Relaxed structures from a DFT study of interstitial C at the metastable form of the coincidence interface of C54 TiSi2(001) with N-terminated TiN(111)

They can include metastable forms and reference structures, such as a clean host or a free molecule. Learned potentials proposed many of the starting structures, and made any amorphous part.

A slab (CN76Si80Ti97, net moment 0.9 μB), relaxed in r2SCAN with the first 59 atoms held:
254
Lattice="11.873 4.1324 0 2.3153 12.3972 0 0 0 33.23" pbc="T T F"
Ti 6.681 12.847 12.448
Ti 1.513 0.639 12.522
Ti 5.979 2.877 12.541
Ti 7.616 5.262 12.514
Ti 4.733 5.464 12.549
Ti 12.098 7.407 12.549
Ti 9.21 7.651 12.517
Ti 6.356 7.856 12.505
Ti 3.435 8.077 12.505
Ti 7.928 10.238 12.548
Ti 5.11 10.427 12.481
Ti 3.102 3.053 12.57
Ti 10.534 5.026 12.566
Ti 1.791 5.681 12.616
Ti 10.799 10.035 12.579
Ti 2.23 10.663 12.608
Ti 12.423 12.433 12.615
Ti 9.538 12.677 12.582
Ti 11.206 15.053 12.567
N 4.486 2.087 13.59
N 1.609 2.26 13.645
N 10.602 6.675 13.614
N 7.726 6.929 13.596
N 1.984 7.333 13.628
N 6.113 4.529 13.705
N 6.452 9.472 13.668
N 5.291 12.108 13.702
N 9.004 4.4 13.827
N 9.258 9.31 13.815
N 3.703 9.65 13.781
N 10.833 11.763 13.75
N 7.948 11.984 13.769
N 2.391 12.278 13.806
N 9.711 14.342 13.759
N 12.093 9.033 13.856
N 12.606 14.183 13.867
N 3.217 4.712 14.22
N 4.814 7.095 14.188
Si 4.128 8.533 15.147
Ti 4.155 11.219 15.131
Si 6.618 12.36 15.052
Ti 9.077 11.016 15.167
Si 8.97 5.514 15.3
Ti 6.744 7.011 15.324
Ti 11.276 15.274 15.314
Si 1.839 1.852 15.378
Ti 4.311 2.91 15.352
Si 6.627 4.293 15.409
Si 4.253 5.746 15.351
Ti 11.431 7.12 15.373
Si 9.136 8.355 15.383
Si 6.536 9.832 15.397
Si 11.361 12.067 15.446
Si 13.204 13.62 15.448
Si 9.004 14.188 15.393
Si 11.645 4.557 15.455
Ti 1.834 7.019 15.526
Si 11.561 9.672 15.485
Si 1.997 4.238 15.583
N 4.492 2.131 6.512
N 1.606 2.35 6.519
N 8.991 4.295 6.522
N 6.107 4.516 6.523
N 3.222 4.738 6.53
N 10.604 6.695 6.521
N 7.722 6.906 6.512
N 4.834 7.121 6.518
N 1.954 7.342 6.542
N 12.217 9.093 6.538
N 9.342 9.304 6.518
N 6.456 9.517 6.503
N 3.566 9.732 6.517
N 10.96 11.694 6.539
N 8.079 11.915 6.509
N 5.188 12.133 6.5
N 2.306 12.348 6.519
N 12.568 14.083 6.536
N 9.697 14.304 6.526
Ti 2.987 1.401 7.331
Ti 11.981 5.747 7.349
Ti 9.1 5.964 7.343
Ti 6.218 6.186 7.341
Ti 7.836 8.576 7.332
Ti 4.951 8.792 7.332
Ti 9.45 10.969 7.347
Ti 6.569 11.188 7.317
Ti 3.688 11.401 7.332
Ti 8.185 13.583 7.337
Ti 7.484 3.575 7.351
Ti 4.6 3.794 7.351
Ti 1.721 4.011 7.361
Ti 3.334 6.402 7.363
Ti 10.717 8.356 7.354
Ti 2.071 9.008 7.37
Ti 12.329 10.752 7.383
Ti 11.067 13.358 7.368
Ti 12.682 15.75 7.355
N 1.493 0.676 8.874
N 5.998 2.849 8.875
N 3.106 3.077 8.881
N 10.494 5.024 8.886
N 7.621 5.236 8.879
N 4.72 5.457 8.894
N 1.838 5.677 8.906
N 12.101 7.426 8.885
N 9.222 7.636 8.881
N 6.335 7.842 8.866
N 3.453 8.063 8.886
N 10.834 10.031 8.91
N 7.962 10.245 8.867
N 5.069 10.464 8.858
N 2.19 10.673 8.889
N 12.447 12.419 8.912
N 9.579 12.639 8.891
N 6.693 12.862 8.865
N 11.199 15.027 8.9
Ti 4.495 2.158 10.019
Ti 1.605 2.348 10.043
Ti 9 4.295 10.034
Ti 10.61 6.686 10.037
Ti 7.711 6.893 10.023
Ti 4.83 7.116 10.023
Ti 9.339 9.3 10.03
Ti 6.451 9.513 10.017
Ti 3.571 9.724 10.035
Ti 8.079 11.912 10.008
Ti 5.183 12.124 9.986
Ti 9.698 14.315 10.037
Ti 6.108 4.52 10.07
Ti 3.228 4.74 10.069
Ti 1.955 7.326 10.096
Ti 12.222 9.089 10.064
Ti 10.96 11.698 10.091
Ti 2.311 12.333 10.059
Ti 12.584 14.076 10.069
N 6.578 11.177 11.228
N 2.993 1.411 11.259
N 7.504 3.576 11.298
N 4.599 3.806 11.309
N 1.727 4.014 11.32
N 12.001 5.738 11.29
N 9.12 5.966 11.294
N 6.206 6.178 11.291
N 3.331 6.391 11.327
N 10.719 8.375 11.298
N 7.827 8.576 11.267
N 4.96 8.772 11.255
N 2.069 9.005 11.328
N 9.433 10.984 11.322
N 3.706 11.385 11.295
N 11.063 13.375 11.332
N 8.193 13.595 11.264
N 12.706 15.745 11.327
N 12.322 10.753 11.353
Ti 3.027 9.071 17.401
Ti 7.815 9.083 17.421
Si 7.78 11.819 17.41
Ti 5.474 13.25 17.385
Ti 10.165 13.2 17.429
Si 7.792 3.536 17.53
Ti 5.462 4.991 17.493
Ti 10.213 4.951 17.466
Si 7.915 6.384 17.525
Si 5.425 7.723 17.496
Si 10.203 10.436 17.522
Si 5.454 10.578 17.481
Si 3.002 11.787 17.491
Si 12.574 14.672 17.527
Si 5.504 2.245 17.58
Si 0.79 2.253 17.626
Si 3.116 3.582 17.603
Si 3.15 6.338 17.574
Si 10.192 7.663 17.572
Ti 12.63 9.079 17.642
Si 12.512 11.764 17.684
Ti 7.836 4.965 19.619
Si 10.279 6.329 19.643
Si 7.798 7.716 19.59
Ti 5.422 9.119 19.618
Si 7.833 10.499 19.573
Si 5.378 11.846 19.61
Si 10.133 11.828 19.621
Ti 7.79 13.202 19.643
Si 10.21 14.602 19.635
Ti 0.727 0.8 19.694
Si 3.14 2.185 19.668
Si 0.718 3.539 19.737
Si 5.442 3.554 19.678
Si 10.181 3.575 19.66
Ti 3.121 4.967 19.715
Si 5.497 6.386 19.65
Si 3.028 7.734 19.662
Ti 10.227 9.085 19.675
Si 3.104 10.483 19.655
Si 12.632 10.474 19.726
Ti 12.557 13.237 19.676
Si 9.065 4.322 21.709
Ti 9.046 7.066 21.7
Si 6.678 8.401 21.716
Si 8.961 9.778 21.728
Ti 11.36 11.134 21.744
Si 4.267 1.504 21.848
Ti 1.928 2.869 21.834
Ti 6.692 2.892 21.816
Si 6.635 5.606 21.78
Si 1.896 5.691 21.82
Ti 4.255 7.031 21.796
Si 4.197 9.773 21.818
Ti 6.613 11.16 21.751
Si 4.285 12.518 21.831
Si 8.99 12.539 21.784
Si 11.333 13.87 21.786
Ti 13.727 15.3 21.816
Si 4.316 4.236 21.865
Si 11.393 5.635 21.885
Si 11.423 8.43 21.856
Si 1.912 8.464 21.877
Si 9.103 5.776 23.751
Si 8.809 8.436 23.795
Si 11.538 12.384 23.848
Ti 11.329 15.361 23.819
Si 1.834 4.366 23.874
Si 4.418 5.634 23.891
Ti 6.679 7.007 23.914
Si 4.415 8.398 23.913
Si 6.625 9.675 23.865
Si 11.595 9.762 23.919
Ti 8.907 11.074 23.945
Si 6.648 12.545 23.933
Si 1.815 1.388 23.975
Si 6.787 4.316 23.966
Ti 1.994 7.052 24.045
Ti 4.258 11.111 24.045
Si 9.079 13.915 23.978
Ti 4.324 2.882 24.107
Si 11.354 4.342 24.059
Ti 11.454 7.095 24.063
Si 13.5 14.064 24.113
C 10.021 12.409 25.02
Si 3.113 9.09 25.687
Si 10.113 9.063 25.666
Ti 8.605 4.727 25.818
Si 3.115 5.075 25.819
Si 1.862 3.001 25.883
Si 6.55 10.848 25.928
Ti 11.234 13.703 25.908
Si 8.381 7.243 26.037
Ti 5.666 5.2 26.055
Si 6.19 8.319 26.115
Ti 8.072 13.024 26.076
Ti 5.424 13.213 26.07
Si 6.939 2.923 26.291
Si 9.884 11.281 26.573
Si 4.54 2.916 26.793

A slab (N76Si80Ti97, net moment 0.6 μB), relaxed in r2SCAN with the first 59 atoms held:
253
Lattice="11.873 4.1324 0 2.3153 12.3972 0 0 0 33.23" pbc="T T F"
Ti 6.681 12.847 12.448
Ti 1.513 0.639 12.522
Ti 5.979 2.877 12.541
Ti 7.616 5.262 12.514
Ti 4.733 5.464 12.549
Ti 12.098 7.407 12.549
Ti 9.21 7.651 12.517
Ti 6.356 7.856 12.505
Ti 3.435 8.077 12.505
Ti 7.928 10.238 12.548
Ti 5.11 10.427 12.481
Ti 3.102 3.053 12.57
Ti 10.534 5.026 12.566
Ti 1.791 5.681 12.616
Ti 10.799 10.035 12.579
Ti 2.23 10.663 12.608
Ti 12.423 12.433 12.615
Ti 9.538 12.677 12.582
Ti 11.206 15.053 12.567
N 4.486 2.087 13.59
N 1.609 2.26 13.645
N 10.602 6.675 13.614
N 7.726 6.929 13.596
N 1.984 7.333 13.628
N 6.113 4.529 13.705
N 6.452 9.472 13.668
N 5.291 12.108 13.702
N 9.004 4.4 13.827
N 9.258 9.31 13.815
N 3.703 9.65 13.781
N 10.833 11.763 13.75
N 7.948 11.984 13.769
N 2.391 12.278 13.806
N 9.711 14.342 13.759
N 12.093 9.033 13.856
N 12.606 14.183 13.867
N 3.217 4.712 14.22
N 4.814 7.095 14.188
Si 4.128 8.533 15.147
Ti 4.155 11.219 15.131
Si 6.618 12.36 15.052
Ti 9.077 11.016 15.167
Si 8.97 5.514 15.3
Ti 6.744 7.011 15.324
Ti 11.276 15.274 15.314
Si 1.839 1.852 15.378
Ti 4.311 2.91 15.352
Si 6.627 4.293 15.409
Si 4.253 5.746 15.351
Ti 11.431 7.12 15.373
Si 9.136 8.355 15.383
Si 6.536 9.832 15.397
Si 11.361 12.067 15.446
Si 13.204 13.62 15.448
Si 9.004 14.188 15.393
Si 11.645 4.557 15.455
Ti 1.834 7.019 15.526
Si 11.561 9.672 15.485
Si 1.997 4.238 15.583
N 4.492 2.131 6.512
N 1.606 2.35 6.52
N 8.991 4.295 6.523
N 6.107 4.516 6.523
N 3.222 4.738 6.53
N 10.604 6.695 6.522
N 7.722 6.906 6.512
N 4.834 7.121 6.518
N 1.954 7.342 6.542
N 12.217 9.093 6.538
N 9.342 9.304 6.518
N 6.456 9.517 6.503
N 3.566 9.732 6.517
N 10.96 11.694 6.539
N 8.079 11.915 6.509
N 5.188 12.133 6.5
N 2.307 12.348 6.519
N 12.568 14.083 6.536
N 9.697 14.304 6.526
Ti 2.987 1.401 7.331
Ti 11.981 5.747 7.349
Ti 9.1 5.964 7.343
Ti 6.218 6.186 7.341
Ti 7.836 8.576 7.332
Ti 4.951 8.792 7.333
Ti 9.45 10.969 7.347
Ti 6.569 11.188 7.317
Ti 3.688 11.401 7.332
Ti 8.185 13.583 7.337
Ti 7.484 3.575 7.351
Ti 4.6 3.794 7.351
Ti 1.721 4.011 7.361
Ti 3.334 6.402 7.363
Ti 10.717 8.356 7.354
Ti 2.071 9.008 7.37
Ti 12.329 10.752 7.383
Ti 11.067 13.358 7.368
Ti 12.682 15.75 7.355
N 1.493 0.676 8.874
N 5.998 2.849 8.875
N 3.106 3.077 8.881
N 10.494 5.024 8.886
N 7.621 5.236 8.879
N 4.72 5.457 8.894
N 1.838 5.677 8.906
N 12.101 7.426 8.885
N 9.222 7.637 8.881
N 6.335 7.842 8.867
N 3.453 8.063 8.886
N 10.834 10.031 8.91
N 7.962 10.245 8.867
N 5.069 10.464 8.858
N 2.19 10.673 8.89
N 12.447 12.419 8.912
N 9.579 12.639 8.891
N 6.693 12.862 8.865
N 11.199 15.027 8.9
Ti 4.495 2.158 10.019
Ti 1.605 2.348 10.043
Ti 9 4.295 10.034
Ti 10.61 6.686 10.038
Ti 7.711 6.892 10.023
Ti 4.83 7.116 10.023
Ti 9.339 9.3 10.03
Ti 6.451 9.513 10.017
Ti 3.571 9.724 10.035
Ti 8.079 11.912 10.008
Ti 5.183 12.124 9.986
Ti 9.697 14.315 10.036
Ti 6.108 4.52 10.07
Ti 3.228 4.74 10.069
Ti 1.955 7.326 10.096
Ti 12.222 9.089 10.064
Ti 10.96 11.697 10.091
Ti 2.311 12.333 10.059
Ti 12.584 14.076 10.069
N 6.578 11.177 11.228
N 2.993 1.411 11.259
N 7.504 3.576 11.298
N 4.599 3.806 11.309
N 1.727 4.014 11.32
N 12.001 5.738 11.29
N 9.12 5.966 11.294
N 6.206 6.178 11.291
N 3.331 6.391 11.327
N 10.719 8.375 11.298
N 7.827 8.576 11.267
N 4.96 8.772 11.255
N 2.069 9.005 11.328
N 9.432 10.984 11.322
N 3.706 11.385 11.295
N 11.063 13.375 11.332
N 8.193 13.595 11.264
N 12.706 15.745 11.327
N 12.322 10.753 11.353
Ti 3.027 9.071 17.4
Ti 7.817 9.085 17.429
Si 7.781 11.818 17.417
Ti 10.165 13.197 17.425
Ti 5.473 13.252 17.389
Si 7.793 3.54 17.522
Ti 5.461 4.99 17.489
Ti 10.213 4.954 17.467
Si 7.913 6.387 17.528
Si 5.426 7.724 17.493
Si 10.205 10.433 17.526
Si 5.455 10.58 17.482
Si 3.005 11.79 17.49
Si 12.573 14.677 17.522
Si 5.501 2.242 17.58
Si 0.79 2.256 17.629
Si 3.113 3.583 17.605
Si 3.148 6.336 17.573
Si 10.192 7.663 17.579
Ti 12.629 9.078 17.642
Si 12.511 11.759 17.679
Ti 7.835 4.96 19.614
Si 5.501 6.383 19.64
Si 7.803 7.713 19.601
Ti 5.424 9.119 19.616
Si 3.106 10.485 19.65
Si 7.839 10.501 19.589
Si 5.379 11.846 19.612
Si 10.137 11.831 19.621
Ti 7.789 13.205 19.648
Si 10.203 14.601 19.616
Ti 0.725 0.799 19.694
Si 3.129 2.188 19.677
Si 0.705 3.542 19.747
Si 5.434 3.559 19.669
Si 10.184 3.579 19.658
Ti 3.112 4.969 19.72
Si 10.272 6.33 19.652
Si 3.031 7.734 19.658
Ti 10.218 9.087 19.684
Si 12.628 10.477 19.721
Ti 12.57 13.238 19.657
Si 9.053 4.311 21.716
Ti 9.042 7.068 21.725
Si 6.674 8.409 21.713
Si 11.337 13.883 21.726
Si 4.259 1.503 21.85
Ti 6.679 2.889 21.794
Si 6.631 5.597 21.763
Si 1.886 5.701 21.827
Ti 4.265 7.023 21.78
Si 4.195 9.776 21.808
Si 8.966 9.787 21.774
Ti 11.362 11.134 21.751
Ti 6.622 11.169 21.761
Si 4.282 12.514 21.832
Si 9.011 12.547 21.805
Ti 13.723 15.288 21.814
Ti 1.907 2.869 21.851
Si 4.298 4.231 21.866
Si 11.384 5.624 21.88
Si 11.413 8.434 21.856
Si 1.917 8.461 21.877
Si 9.096 5.76 23.777
Si 8.797 8.437 23.837
Si 11.414 12.432 23.776
Ti 11.29 15.307 23.805
Si 6.759 4.281 23.946
Si 1.795 4.392 23.89
Si 4.393 5.633 23.885
Ti 6.648 7.002 23.886
Si 4.398 8.38 23.88
Si 6.658 9.698 23.852
Si 6.666 12.551 23.944
Si 9.044 13.865 23.95
Si 1.796 1.365 23.981
Si 11.33 4.314 24.05
Ti 11.437 7.093 24.041
Si 11.513 9.809 23.965
Ti 4.254 11.101 24.046
Ti 8.941 11.109 23.993
Ti 4.295 2.888 24.102
Ti 1.948 7.06 24.074
Si 13.479 14.006 24.107
Si 3.135 9.056 25.68
Ti 8.553 4.66 25.815
Si 3.11 5.086 25.825
Si 10.108 8.803 25.761
Ti 10.96 13.543 25.819
Si 1.892 2.993 25.87
Si 6.452 10.838 25.934
Ti 5.672 5.176 26.043
Si 5.979 8.363 26.007
Si 10.647 11.079 26.034
Si 8.126 7.141 26.086
Ti 8.073 12.96 26.084
Ti 5.409 13.191 26.065
Si 6.865 2.884 26.259
Si 4.511 2.851 26.774

A slab (CN76Si80Ti97, net moment 0.5 μB), relaxed in r2SCAN with the first 59 atoms held:
254
Lattice="11.873 4.1324 0 2.3153 12.3972 0 0 0 33.23" pbc="T T F"
Ti 6.681 12.847 12.448
Ti 1.513 0.639 12.522
Ti 5.979 2.877 12.541
Ti 7.616 5.262 12.514
Ti 4.733 5.464 12.549
Ti 12.098 7.407 12.549
Ti 9.21 7.651 12.517
Ti 6.356 7.856 12.505
Ti 3.435 8.077 12.505
Ti 7.928 10.238 12.548
Ti 5.11 10.427 12.481
Ti 3.102 3.053 12.57
Ti 10.534 5.026 12.566
Ti 1.791 5.681 12.616
Ti 10.799 10.035 12.579
Ti 2.23 10.663 12.608
Ti 12.423 12.433 12.615
Ti 9.538 12.677 12.582
Ti 11.206 15.053 12.567
N 4.486 2.087 13.59
N 1.609 2.26 13.645
N 10.602 6.675 13.614
N 7.726 6.929 13.596
N 1.984 7.333 13.628
N 6.113 4.529 13.705
N 6.452 9.472 13.668
N 5.291 12.108 13.702
N 9.004 4.4 13.827
N 9.258 9.31 13.815
N 3.703 9.65 13.781
N 10.833 11.763 13.75
N 7.948 11.984 13.769
N 2.391 12.278 13.806
N 9.711 14.342 13.759
N 12.093 9.033 13.856
N 12.606 14.183 13.867
N 3.217 4.712 14.22
N 4.814 7.095 14.188
Si 4.128 8.533 15.147
Ti 4.155 11.219 15.131
Si 6.618 12.36 15.052
Ti 9.077 11.016 15.167
Si 8.97 5.514 15.3
Ti 6.744 7.011 15.324
Ti 11.276 15.274 15.314
Si 1.839 1.852 15.378
Ti 4.311 2.91 15.352
Si 6.627 4.293 15.409
Si 4.253 5.746 15.351
Ti 11.431 7.12 15.373
Si 9.136 8.355 15.383
Si 6.536 9.832 15.397
Si 11.361 12.067 15.446
Si 13.204 13.62 15.448
Si 9.004 14.188 15.393
Si 11.645 4.557 15.455
Ti 1.834 7.019 15.526
Si 11.561 9.672 15.485
Si 1.997 4.238 15.583
N 4.492 2.131 6.512
N 1.606 2.35 6.52
N 8.991 4.295 6.523
N 6.107 4.516 6.523
N 3.222 4.738 6.53
N 10.604 6.695 6.522
N 7.722 6.906 6.512
N 4.834 7.121 6.518
N 1.954 7.342 6.543
N 12.217 9.093 6.538
N 9.342 9.304 6.518
N 6.456 9.517 6.503
N 3.566 9.732 6.517
N 10.96 11.694 6.539
N 8.079 11.915 6.509
N 5.188 12.133 6.5
N 2.306 12.348 6.519
N 12.568 14.083 6.536
N 9.697 14.304 6.526
Ti 2.987 1.401 7.331
Ti 11.981 5.747 7.349
Ti 9.1 5.964 7.343
Ti 6.218 6.186 7.342
Ti 7.836 8.576 7.332
Ti 4.951 8.792 7.333
Ti 9.45 10.969 7.347
Ti 6.569 11.188 7.317
Ti 3.688 11.401 7.332
Ti 8.185 13.583 7.337
Ti 7.484 3.575 7.351
Ti 4.6 3.794 7.351
Ti 1.721 4.011 7.361
Ti 3.334 6.402 7.363
Ti 10.717 8.356 7.354
Ti 2.071 9.008 7.37
Ti 12.329 10.751 7.383
Ti 11.067 13.358 7.368
Ti 12.682 15.75 7.355
N 1.493 0.676 8.874
N 5.998 2.849 8.875
N 3.105 3.077 8.881
N 10.494 5.024 8.887
N 7.62 5.236 8.879
N 4.72 5.457 8.894
N 1.838 5.677 8.906
N 12.101 7.426 8.885
N 9.222 7.636 8.881
N 6.335 7.842 8.867
N 3.452 8.063 8.886
N 10.834 10.031 8.911
N 7.962 10.245 8.867
N 5.07 10.464 8.858
N 2.19 10.673 8.89
N 12.447 12.419 8.912
N 9.58 12.639 8.891
N 6.693 12.862 8.865
N 11.2 15.027 8.9
Ti 4.495 2.157 10.019
Ti 1.605 2.348 10.042
Ti 9 4.295 10.035
Ti 10.609 6.686 10.037
Ti 7.711 6.892 10.024
Ti 4.83 7.116 10.024
Ti 9.339 9.3 10.03
Ti 6.451 9.513 10.016
Ti 3.571 9.724 10.036
Ti 8.079 11.912 10.008
Ti 5.183 12.124 9.986
Ti 9.697 14.315 10.036
Ti 6.108 4.52 10.07
Ti 3.227 4.74 10.069
Ti 1.956 7.326 10.095
Ti 12.222 9.089 10.065
Ti 10.96 11.697 10.091
Ti 2.312 12.333 10.06
Ti 12.584 14.077 10.069
N 6.578 11.177 11.229
N 2.993 1.411 11.26
N 7.504 3.576 11.299
N 4.599 3.806 11.309
N 1.728 4.014 11.32
N 12.001 5.738 11.29
N 9.12 5.966 11.294
N 6.206 6.177 11.291
N 3.331 6.391 11.327
N 10.719 8.375 11.299
N 7.827 8.577 11.267
N 4.96 8.772 11.256
N 2.068 9.005 11.328
N 9.433 10.984 11.322
N 3.706 11.385 11.295
N 11.063 13.375 11.332
N 8.193 13.595 11.264
N 12.706 15.745 11.328
N 12.323 10.753 11.353
Ti 3.021 9.064 17.377
Ti 7.817 9.078 17.433
Si 7.784 11.81 17.429
Ti 10.163 13.192 17.443
Ti 5.477 13.253 17.377
Si 7.785 3.535 17.54
Ti 5.46 4.988 17.478
Ti 10.213 4.957 17.457
Si 7.913 6.377 17.542
Si 5.425 7.72 17.482
Si 5.455 10.579 17.468
Si 3.001 11.783 17.459
Si 12.569 14.673 17.524
Si 5.508 2.238 17.584
Si 0.787 2.277 17.619
Si 3.117 3.589 17.597
Si 3.148 6.33 17.561
Si 10.188 7.673 17.583
Si 10.211 10.432 17.552
Ti 12.629 9.092 17.655
Si 12.507 11.765 17.703
Ti 0.734 0.784 19.641
Si 3.135 2.19 19.649
Si 10.161 3.586 19.635
Si 10.256 6.337 19.644
Si 5.514 6.378 19.612
Si 3.029 7.738 19.616
Si 7.823 7.705 19.624
Ti 5.449 9.119 19.591
Si 3.122 10.474 19.574
Si 7.874 10.491 19.587
Si 5.397 11.85 19.589
Si 10.218 14.597 19.649
Si 0.693 3.545 19.745
Si 5.438 3.569 19.661
Ti 3.103 4.975 19.705
Ti 7.84 4.951 19.655
Ti 10.211 9.077 19.721
Si 10.159 11.809 19.675
Ti 7.811 13.201 19.664
Ti 12.556 13.257 19.692
Si 12.591 10.491 19.776
Ti 4.266 7.028 21.715
Si 6.67 8.415 21.716
Si 4.224 9.813 21.728
Ti 6.63 11.159 21.715
Ti 13.756 15.297 21.693
Si 4.263 1.521 21.804
Ti 1.942 2.871 21.827
Ti 6.689 2.909 21.777
Si 4.307 4.255 21.842
Si 9.079 4.288 21.775
Si 6.625 5.638 21.773
Si 1.883 5.679 21.841
Si 11.421 5.651 21.764
Ti 9.034 7.048 21.769
Si 1.937 8.424 21.819
Si 4.287 12.516 21.801
Si 9.05 12.557 21.844
Si 11.414 8.449 21.892
Si 8.968 9.78 21.864
Ti 11.366 11.162 21.904
Si 11.317 13.874 21.879
Si 4.327 8.427 23.718
Si 11.306 4.319 23.767
Si 4.292 5.706 23.838
Si 6.618 12.492 23.842
Si 13.676 14.108 23.846
Si 6.576 4.31 23.916
Si 1.76 4.351 23.885
Si 9.179 5.678 23.864
Ti 6.613 7.033 23.909
Si 8.87 8.434 23.913
Si 6.759 9.719 23.851
Si 8.723 13.913 23.946
Si 1.884 1.367 23.958
Ti 11.472 6.994 23.988
Ti 11.279 15.33 24.016
Ti 4.181 2.947 24.083
Ti 1.956 7.107 24.065
Si 11.527 9.699 24.112
Ti 4.234 11.12 24.097
Ti 8.937 11.182 24.096
Si 11.579 12.473 24.06
C 2.618 10.701 25.601
Si 10.114 13.134 25.712
Si 8.054 5.033 25.814
Si 2.902 5.17 25.819
Si 5.661 8.555 25.833
Si 10.144 8.771 25.816
Si 3.276 8.896 25.762
Si 1.79 2.851 25.933
Si 6.533 10.89 25.916
Ti 0.511 0.446 25.957
Ti 5.489 5.348 25.97
Ti 5.727 13.305 26.035
Ti 12.691 13.835 26.006
Ti 6.565 2.907 26.088
Si 10.233 6.284 26.099
Si 4.176 3.273 26.771
